Relaxed structures from a DFT study of Nb on Rh's site at the top of the slip by 1/6[11-2] on (111) in Rh (Fm-3m)

They can include metastable forms and reference structures, such as a clean host or a free molecule. Learned potentials proposed many of the starting structures, and made any amorphous part.

A guest at one site (NbRh119), relaxed in r2SCAN with the slip held:
120
Lattice="8.0634 -4.6554 0 0 9.3109 0 -0.5913 1.2104 22.0072" pbc="T T T"
Rh 5.376 -1.553 1.062
Rh 1.345 0.776 1.064
Rh 4.03 0.776 1.067
Rh 6.719 0.776 1.062
Rh -0.002 3.105 1.067
Rh 2.688 3.104 1.064
Rh 5.378 3.104 1.068
Rh 1.344 5.432 1.063
Rh 4.032 5.431 1.062
Rh 6.72 5.431 1.062
Rh 0 7.759 1.062
Rh 2.688 7.757 1.068
Rh 4.031 -0.775 3.256
Rh 6.721 -0.776 3.257
Rh 0.001 1.553 3.255
Rh 2.688 1.552 3.266
Rh 5.374 1.552 3.256
Rh 1.345 3.879 3.256
Rh 4.031 3.878 3.256
Rh 6.717 3.878 3.256
Rh 0 6.207 3.257
Rh 2.688 6.209 3.257
Rh 5.376 6.208 3.257
Rh 1.345 8.535 3.255
Rh 5.389 -0.007 5.43
Rh 2.688 4.672 5.43
Rh -0.017 9.301 5.422
Rh 6.724 -2.332 5.455
Rh 2.689 0.002 5.458
Rh 1.347 2.327 5.458
Rh 4.031 2.327 5.459
Rh 6.716 2.323 5.454
Rh 0.005 4.654 5.455
Rh 5.37 4.655 5.454
Rh 1.343 6.989 5.455
Rh 4.033 6.989 5.455
Rh 5.378 -1.551 7.647
Rh 1.35 0.779 7.648
Rh 6.719 0.773 7.645
Rh 0.001 3.106 7.645
Rh 5.375 3.103 7.648
Rh 1.348 5.433 7.646
Rh 4.028 5.432 7.645
Rh 6.72 5.428 7.641
Rh -0.002 7.761 7.642
Rh 2.691 7.759 7.645
Rh 4.024 0.779 7.665
Rh 2.686 3.096 7.665
Rh 4.029 -0.779 9.838
Rh 6.718 -0.774 9.831
Rh -0.001 1.563 9.812
Rh 5.378 1.557 9.822
Rh 1.339 3.878 9.834
Rh 4.037 3.88 9.822
Rh 6.727 3.883 9.832
Rh -0.002 6.21 9.835
Rh 2.689 6.205 9.83
Rh 5.377 6.205 9.835
Rh 1.351 8.528 9.813
Nb 2.675 1.544 9.898
Rh 4.78 -1.898 12.117
Rh 7.471 -1.894 12.112
Rh 0.756 0.437 12.097
Rh 3.467 0.415 12.138
Rh 6.126 0.439 12.112
Rh 2.093 2.796 12.136
Rh 4.773 2.756 12.116
Rh 7.469 2.763 12.113
Rh 0.747 5.089 12.117
Rh 3.443 5.086 12.112
Rh 6.127 5.087 12.113
Rh 2.095 7.417 12.112
Rh 7.477 -3.443 14.293
Rh 3.437 -1.133 14.327
Rh 6.124 -1.117 14.298
Rh 2.097 1.211 14.296
Rh 4.787 1.215 14.308
Rh 7.471 1.213 14.3
Rh 0.737 3.543 14.327
Rh 3.445 3.538 14.308
Rh 6.134 3.541 14.302
Rh 2.095 5.863 14.297
Rh 4.786 5.863 14.3
Rh 0.757 8.197 14.293
Rh 6.129 -2.67 16.49
Rh 2.094 -0.341 16.493
Rh 4.785 -0.341 16.494
Rh 7.469 -0.34 16.494
Rh 0.753 1.984 16.493
Rh 3.44 1.986 16.49
Rh 6.129 1.99 16.494
Rh 2.097 4.314 16.494
Rh 4.787 4.314 16.495
Rh 7.472 4.315 16.49
Rh 0.752 6.642 16.49
Rh 3.44 6.638 16.493
Rh 4.784 -1.894 18.686
Rh 7.471 -1.893 18.687
Rh 0.752 0.434 18.685
Rh 3.441 0.434 18.686
Rh 6.129 0.434 18.685
Rh 2.097 2.762 18.684
Rh 4.784 2.763 18.686
Rh 7.473 2.763 18.686
Rh 0.752 5.09 18.687
Rh 3.44 5.091 18.684
Rh 6.129 5.09 18.687
Rh 2.096 7.418 18.688
Rh 7.472 -3.444 20.878
Rh 3.44 -1.117 20.88
Rh 6.129 -1.117 20.878
Rh 2.097 1.211 20.878
Rh 4.783 1.212 20.88
Rh 7.472 1.211 20.879
Rh 0.754 3.538 20.879
Rh 3.439 3.536 20.88
Rh 6.128 3.538 20.879
Rh 2.097 5.865 20.877
Rh 4.784 5.865 20.879
Rh 0.753 8.194 20.88

A guest at one site (NbRh119), relaxed in r2SCAN with the slip held:
120
Lattice="8.0634 -4.6554 0 0 9.3109 0 -0.5913 1.2104 22.0072" pbc="T T T"
Rh 5.377 -1.553 1.061
Rh 1.344 0.776 1.068
Rh 4.031 0.777 1.06
Rh 6.719 0.776 1.064
Rh 0.001 3.103 1.06
Rh 2.687 3.103 1.06
Rh 5.375 3.103 1.064
Rh 1.344 5.433 1.062
Rh 4.032 5.431 1.063
Rh 6.72 5.431 1.059
Rh 0.001 7.759 1.059
Rh 2.687 7.759 1.061
Rh 4.045 -0.784 3.233
Rh 1.344 3.896 3.233
Rh 6.705 3.871 3.232
Rh 6.725 -0.778 3.26
Rh 5.371 1.548 3.26
Rh 0.002 1.552 3.26
Rh 2.686 1.551 3.261
Rh 4.026 3.877 3.26
Rh -0.001 6.212 3.261
Rh 2.689 6.212 3.26
Rh 5.379 6.205 3.26
Rh 1.344 8.537 3.26
Rh 6.721 -2.328 5.458
Rh 2.684 0.002 5.458
Rh 5.378 -0.003 5.453
Rh 1.345 2.326 5.457
Rh 4.031 2.327 5.458
Rh 6.717 2.328 5.454
Rh 0.002 4.657 5.455
Rh 2.686 4.658 5.453
Rh 5.374 4.653 5.453
Rh 1.345 6.984 5.459
Rh 4.034 6.985 5.455
Rh 0.001 9.31 5.451
Rh 5.374 -1.551 7.648
Rh 6.719 0.777 7.648
Rh 0 3.1 7.649
Rh 5.376 3.104 7.644
Rh 1.344 5.429 7.648
Rh 4.031 5.43 7.648
Rh 6.728 5.431 7.646
Rh 0.004 7.767 7.647
Nb 1.351 0.781 7.693
Rh 4.023 0.774 7.652
Rh 2.682 3.097 7.65
Rh 2.685 7.762 7.652
Rh 4.028 -0.776 9.837
Rh 6.714 -0.775 9.834
Rh -0.017 1.541 9.846
Rh 5.388 1.555 9.831
Rh 1.342 3.877 9.836
Rh 4.041 3.888 9.831
Rh 6.719 3.88 9.827
Rh 0.002 6.199 9.83
Rh 2.687 6.202 9.834
Rh 5.37 6.214 9.83
Rh 1.326 8.525 9.846
Rh 2.717 1.569 9.853
Rh 4.785 -1.893 12.116
Rh 7.47 -1.875 12.14
Rh 0.756 0.437 12.119
Rh 3.437 0.429 12.123
Rh 6.123 0.438 12.115
Rh 2.09 2.762 12.122
Rh 4.779 2.759 12.116
Rh 7.474 2.763 12.108
Rh 0.753 5.091 12.116
Rh 3.441 5.084 12.115
Rh 6.13 5.092 12.108
Rh 2.112 7.406 12.14
Rh 7.472 -3.446 14.298
Rh 3.443 -1.119 14.31
Rh 6.128 -1.116 14.3
Rh 2.095 1.209 14.3
Rh 4.784 1.211 14.3
Rh 7.47 1.212 14.297
Rh 0.753 3.541 14.309
Rh 3.441 3.537 14.3
Rh 6.129 3.539 14.297
Rh 2.097 5.866 14.3
Rh 4.785 5.863 14.297
Rh 0.751 8.193 14.298
Rh 6.128 -2.669 16.49
Rh 2.097 -0.342 16.491
Rh 4.785 -0.341 16.49
Rh 7.472 -0.341 16.491
Rh 0.753 1.985 16.489
Rh 3.441 1.987 16.489
Rh 6.128 1.987 16.489
Rh 2.096 4.314 16.489
Rh 4.785 4.314 16.49
Rh 7.471 4.314 16.488
Rh 0.752 6.642 16.49
Rh 3.44 6.641 16.491
Rh 4.785 -1.893 18.684
Rh 7.473 -1.893 18.684
Rh 0.752 0.436 18.683
Rh 3.439 0.435 18.685
Rh 6.129 0.435 18.684
Rh 2.096 2.761 18.684
Rh 4.784 2.762 18.684
Rh 7.473 2.763 18.684
Rh 0.753 5.09 18.683
Rh 3.441 5.089 18.685
Rh 6.128 5.09 18.683
Rh 2.097 7.417 18.685
Rh 7.473 -3.445 20.876
Rh 3.441 -1.117 20.876
Rh 6.127 -1.116 20.879
Rh 2.095 1.211 20.878
Rh 4.785 1.21 20.875
Rh 7.472 1.211 20.876
Rh 0.753 3.538 20.877
Rh 3.442 3.538 20.881
Rh 6.128 3.538 20.875
Rh 2.097 5.866 20.875
Rh 4.784 5.866 20.876
Rh 0.753 8.191 20.88

A guest at one site (NbRh119), relaxed in r2SCAN with the slip held:
120
Lattice="8.0634 -4.6554 0 0 9.3109 0 -0.5913 1.2104 22.0072" pbc="T T T"
Rh 4.047 0.767 1.036
Rh 1.344 5.45 1.036
Rh 6.704 5.422 1.037
Rh 5.38 -1.556 1.064
Rh 1.344 0.777 1.063
Rh 6.725 0.774 1.065
Rh 0.001 3.103 1.062
Rh 2.687 3.103 1.063
Rh 5.372 3.099 1.065
Rh 4.026 5.43 1.065
Rh -0.001 7.765 1.065
Rh 2.689 7.765 1.065
Rh 4.035 -0.776 3.259
Rh 6.72 -0.776 3.262
Rh 5.378 1.549 3.26
Rh 0 1.551 3.256
Rh 2.688 1.551 3.256
Rh 1.344 3.881 3.256
Rh 4.032 3.879 3.262
Rh 6.717 3.88 3.259
Rh 0.002 6.21 3.259
Rh 2.686 6.21 3.259
Rh 5.373 6.205 3.259
Rh 1.344 8.535 3.262
Rh 6.725 -2.328 5.458
Rh 2.686 0.006 5.459
Rh 5.376 0 5.458
Nb 1.342 2.326 5.454
Rh 4.027 2.328 5.459
Rh 6.72 2.328 5.457
Rh 0.003 4.65 5.457
Rh 2.686 4.651 5.457
Rh 5.375 4.655 5.457
Rh 1.344 6.984 5.458
Rh 4.031 6.983 5.457
Rh 0.002 9.316 5.458
Rh 4.032 0.776 7.65
Rh 1.344 5.431 7.648
Rh 6.72 5.432 7.649
Rh 5.374 -1.548 7.651
Rh 1.344 0.777 7.656
Rh 6.717 0.774 7.652
Rh 0.002 3.102 7.655
Rh 2.685 3.103 7.651
Rh 5.378 3.106 7.652
Rh 4.035 5.431 7.652
Rh 0.002 7.756 7.651
Rh 2.686 7.758 7.652
Rh 4.025 -0.775 9.833
Rh -0.006 1.549 9.84
Rh 2.688 1.555 9.836
Rh 5.373 1.557 9.837
Rh 1.346 3.879 9.835
Rh 6.724 3.881 9.831
Rh -0.003 6.201 9.833
Rh 2.69 6.202 9.836
Rh 5.378 6.211 9.831
Rh 6.707 -0.765 9.868
Rh 4.045 3.886 9.868
Rh 1.349 8.518 9.867
Rh 4.786 -1.894 12.114
Rh 7.475 -1.892 12.12
Rh 0.754 0.436 12.121
Rh 3.442 0.433 12.118
Rh 6.125 0.435 12.121
Rh 2.095 2.761 12.112
Rh 4.785 2.762 12.125
Rh 7.472 2.763 12.113
Rh 0.753 5.092 12.117
Rh 3.439 5.091 12.124
Rh 6.129 5.09 12.112
Rh 2.094 7.415 12.12
Rh 7.471 -3.445 14.298
Rh 3.44 -1.118 14.298
Rh 6.128 -1.118 14.3
Rh 2.097 1.211 14.299
Rh 4.784 1.211 14.3
Rh 7.471 1.21 14.298
Rh 0.754 3.538 14.297
Rh 3.44 3.538 14.3
Rh 6.129 3.539 14.299
Rh 2.096 5.866 14.299
Rh 4.785 5.866 14.299
Rh 0.752 8.194 14.301
Rh 6.129 -2.669 16.488
Rh 2.097 -0.341 16.489
Rh 4.785 -0.342 16.489
Rh 7.474 -0.341 16.488
Rh 0.753 1.987 16.487
Rh 3.439 1.987 16.49
Rh 6.128 1.986 16.488
Rh 2.095 4.313 16.489
Rh 4.784 4.314 16.489
Rh 7.473 4.315 16.489
Rh 0.752 6.641 16.488
Rh 3.44 6.641 16.488
Rh 4.783 -1.894 18.68
Rh 7.472 -1.893 18.681
Rh 0.753 0.433 18.685
Rh 3.441 0.434 18.681
Rh 6.127 0.435 18.685
Rh 2.096 2.763 18.682
Rh 4.785 2.762 18.68
Rh 7.472 2.763 18.68
Rh 0.753 5.09 18.682
Rh 3.442 5.091 18.685
Rh 6.128 5.09 18.68
Rh 2.096 7.418 18.68
Rh 7.472 -3.445 20.872
Rh 3.44 -1.118 20.876
Rh 6.129 -1.118 20.872
Rh 2.096 1.211 20.872
Rh 4.787 1.209 20.874
Rh 7.473 1.21 20.872
Rh 0.753 3.538 20.88
Rh 3.44 3.538 20.872
Rh 6.128 3.538 20.876
Rh 2.096 5.865 20.872
Rh 4.782 5.865 20.875
Rh 0.753 8.197 20.874

A guest at one site (NbRh119), relaxed in r2SCAN with the slip held:
120
Lattice="8.0634 -4.6554 0 0 9.3109 0 -0.5913 1.2104 22.0072" pbc="T T T"
Rh 5.379 -1.551 1.064
Rh 1.344 0.775 1.063
Rh 4.032 0.776 1.062
Rh 6.721 0.773 1.064
Rh 0 3.104 1.066
Rh 2.688 3.104 1.062
Rh 5.375 3.103 1.067
Rh 1.346 5.434 1.064
Rh 4.029 5.434 1.064
Rh 6.717 5.428 1.064
Rh -0.003 7.76 1.064
Rh 2.688 7.759 1.067
Rh 4.029 -0.77 3.263
Rh 6.72 -0.776 3.262
Rh 0.004 1.552 3.26
Nb 2.688 1.552 3.26
Rh 5.372 1.552 3.263
Rh 1.346 3.874 3.261
Rh 4.03 3.875 3.262
Rh 6.72 3.879 3.262
Rh 0.001 6.207 3.262
Rh 2.688 6.207 3.262
Rh 5.375 6.207 3.262
Rh 1.347 8.54 3.261
Rh 6.718 -2.325 5.46
Rh 2.689 -0.001 5.463
Rh 5.375 0 5.458
Rh 1.345 2.329 5.462
Rh 4.03 2.327 5.463
Rh 6.721 2.331 5.461
Rh -0.003 4.655 5.46
Rh 2.688 4.655 5.457
Rh 5.378 4.655 5.46
Rh 1.345 6.982 5.46
Rh 4.031 6.981 5.461
Rh 0.001 9.312 5.457
Rh 1.343 5.425 7.65
Rh 5.37 -1.55 7.651
Rh 1.346 0.777 7.653
Rh 4.03 0.776 7.653
Rh 6.715 0.78 7.651
Rh -0.016 3.111 7.679
Rh 2.687 3.102 7.652
Rh 5.394 3.114 7.679
Rh 4.033 5.425 7.651
Rh 6.724 5.436 7.651
Rh 2.687 7.741 7.68
Rh 0.006 7.761 7.651
Rh 4.032 -0.776 9.84
Rh 6.72 -0.773 9.839
Rh 0 1.55 9.841
Rh 2.688 1.552 9.832
Rh 5.374 1.551 9.84
Rh 1.344 3.88 9.839
Rh 4.03 3.879 9.84
Rh 6.719 3.879 9.837
Rh 0.001 6.208 9.836
Rh 2.69 6.205 9.837
Rh 5.376 6.208 9.836
Rh 1.342 8.536 9.842
Rh 4.784 -1.894 12.116
Rh 7.472 -1.893 12.118
Rh 0.753 0.435 12.117
Rh 3.44 0.435 12.115
Rh 6.129 0.434 12.114
Rh 2.096 2.76 12.112
Rh 4.785 2.762 12.116
Rh 7.472 2.762 12.115
Rh 0.753 5.091 12.116
Rh 3.44 5.091 12.113
Rh 6.129 5.09 12.116
Rh 2.097 7.418 12.118
Rh 7.472 -3.444 14.297
Rh 3.44 -1.117 14.298
Rh 6.129 -1.117 14.298
Rh 2.097 1.211 14.296
Rh 4.783 1.211 14.297
Rh 7.472 1.21 14.296
Rh 0.754 3.538 14.297
Rh 3.439 3.537 14.296
Rh 6.128 3.538 14.297
Rh 2.097 5.865 14.296
Rh 4.784 5.865 14.296
Rh 0.753 8.194 14.298
Rh 6.128 -2.669 16.485
Rh 2.097 -0.343 16.489
Rh 4.785 -0.341 16.485
Rh 7.471 -0.341 16.489
Rh 0.753 1.986 16.486
Rh 3.439 1.987 16.486
Rh 6.128 1.986 16.485
Rh 2.097 4.314 16.486
Rh 4.786 4.314 16.489
Rh 7.472 4.314 16.485
Rh 0.753 6.642 16.485
Rh 3.44 6.642 16.484
Rh 4.784 -1.893 18.681
Rh 7.473 -1.894 18.676
Rh 0.753 0.435 18.677
Rh 3.44 0.435 18.677
Rh 6.131 0.433 18.679
Rh 2.096 2.763 18.685
Rh 4.784 2.762 18.677
Rh 7.472 2.762 18.681
Rh 0.753 5.089 18.677
Rh 3.44 5.089 18.677
Rh 6.126 5.089 18.679
Rh 2.097 7.421 18.679
Rh 7.457 -3.454 20.849
Rh 4.8 1.202 20.849
Rh 2.097 5.884 20.849
Rh 3.442 -1.111 20.878
Rh 6.132 -1.122 20.877
Rh 2.096 1.212 20.876
Rh 7.478 1.208 20.877
Rh 0.754 3.537 20.875
Rh 3.44 3.537 20.876
Rh 6.124 3.534 20.877
Rh 4.778 5.864 20.877
Rh 0.751 8.2 20.877

A guest at one site (NbRh119), relaxed in r2SCAN with the slip held:
120
Lattice="8.0634 -4.6554 0 0 9.3109 0 -0.5913 1.2104 22.0072" pbc="T T T"
Rh 5.376 -1.551 1.067
Nb 1.344 0.775 1.067
Rh 4.027 0.776 1.068
Rh 6.721 0.776 1.066
Rh 0.002 3.099 1.065
Rh 2.685 3.098 1.066
Rh 5.376 3.104 1.067
Rh 1.344 5.431 1.066
Rh 4.031 5.431 1.067
Rh 6.724 5.432 1.066
Rh 0.003 7.765 1.067
Rh 2.686 7.764 1.068
Rh 4.031 -0.776 3.263
Rh 6.716 -0.776 3.264
Rh 0 1.552 3.267
Rh 2.689 1.553 3.268
Rh 5.377 1.555 3.265
Rh 1.344 3.879 3.262
Rh 4.035 3.879 3.265
Rh 6.72 3.88 3.262
Rh 0.002 6.205 3.264
Rh 2.686 6.204 3.265
Rh 5.374 6.21 3.264
Rh 1.344 8.535 3.267
Rh 6.705 -2.319 5.487
Rh 2.687 0 5.462
Rh 5.371 0.005 5.46
Rh 1.344 2.326 5.462
Rh 4.047 2.337 5.488
Rh 6.726 2.329 5.46
Rh -0.002 4.649 5.46
Rh 2.689 4.649 5.46
Rh 5.38 4.66 5.46
Rh 1.344 6.965 5.487
Rh 4.026 6.985 5.46
Rh 0.001 9.312 5.461
Rh 1.344 0.776 7.649
Rh 5.373 -1.551 7.654
Rh 4.032 0.776 7.657
Rh 6.72 0.776 7.653
Rh 0 3.103 7.656
Rh 2.688 3.103 7.657
Rh 5.378 3.105 7.655
Rh 1.344 5.429 7.655
Rh 4.032 5.431 7.653
Rh 6.72 5.431 7.656
Rh 0 7.76 7.656
Rh 2.687 7.76 7.657
Rh 4.032 -0.778 9.833
Rh 6.72 -0.775 9.837
Rh 0.001 1.552 9.833
Rh 2.687 1.552 9.834
Rh 5.376 1.552 9.838
Rh 1.342 3.88 9.832
Rh 4.032 3.88 9.837
Rh 6.719 3.88 9.833
Rh 0.001 6.207 9.837
Rh 2.688 6.207 9.838
Rh 5.376 6.208 9.837
Rh 1.344 8.535 9.835
Rh 4.785 -1.893 12.113
Rh 7.473 -1.894 12.113
Rh 0.752 0.435 12.111
Rh 3.44 0.436 12.113
Rh 6.128 0.434 12.113
Rh 2.098 2.762 12.113
Rh 4.783 2.762 12.114
Rh 7.473 2.763 12.113
Rh 0.752 5.089 12.112
Rh 3.439 5.089 12.113
Rh 6.128 5.09 12.112
Rh 2.097 7.419 12.114
Rh 7.472 -3.445 14.294
Rh 3.44 -1.117 14.293
Rh 6.126 -1.116 14.297
Rh 2.096 1.211 14.294
Rh 4.785 1.21 14.293
Rh 7.472 1.21 14.293
Rh 0.753 3.538 14.294
Rh 3.443 3.54 14.299
Rh 6.128 3.538 14.293
Rh 2.096 5.866 14.293
Rh 4.784 5.866 14.293
Rh 0.753 8.191 14.297
Rh 6.129 -2.67 16.48
Rh 2.096 -0.341 16.481
Rh 4.787 -0.342 16.483
Rh 7.473 -0.342 16.481
Rh 0.752 1.986 16.488
Rh 3.44 1.986 16.481
Rh 6.128 1.986 16.485
Rh 2.096 4.314 16.481
Rh 4.782 4.313 16.484
Rh 7.472 4.314 16.481
Rh 0.753 6.644 16.483
Rh 3.44 6.642 16.485
Rh 4.789 -1.898 18.682
Rh 7.473 -1.894 18.679
Rh 0.753 0.436 18.68
Rh 3.456 0.426 18.655
Rh 6.135 0.433 18.682
Rh 2.096 2.761 18.68
Rh 4.78 2.758 18.682
Rh 7.47 2.769 18.682
Rh 0.753 5.108 18.655
Rh 3.434 5.088 18.682
Rh 6.113 5.081 18.654
Rh 2.098 7.424 18.682
Rh 7.472 -3.445 20.874
Rh 3.443 -1.117 20.876
Rh 6.128 -1.118 20.878
Rh 2.096 1.211 20.874
Rh 4.786 1.207 20.877
Rh 7.474 1.213 20.876
Rh 0.753 3.539 20.874
Rh 3.44 3.538 20.879
Rh 6.125 3.539 20.876
Rh 2.094 5.868 20.876
Rh 4.782 5.863 20.876
Rh 0.753 8.194 20.879
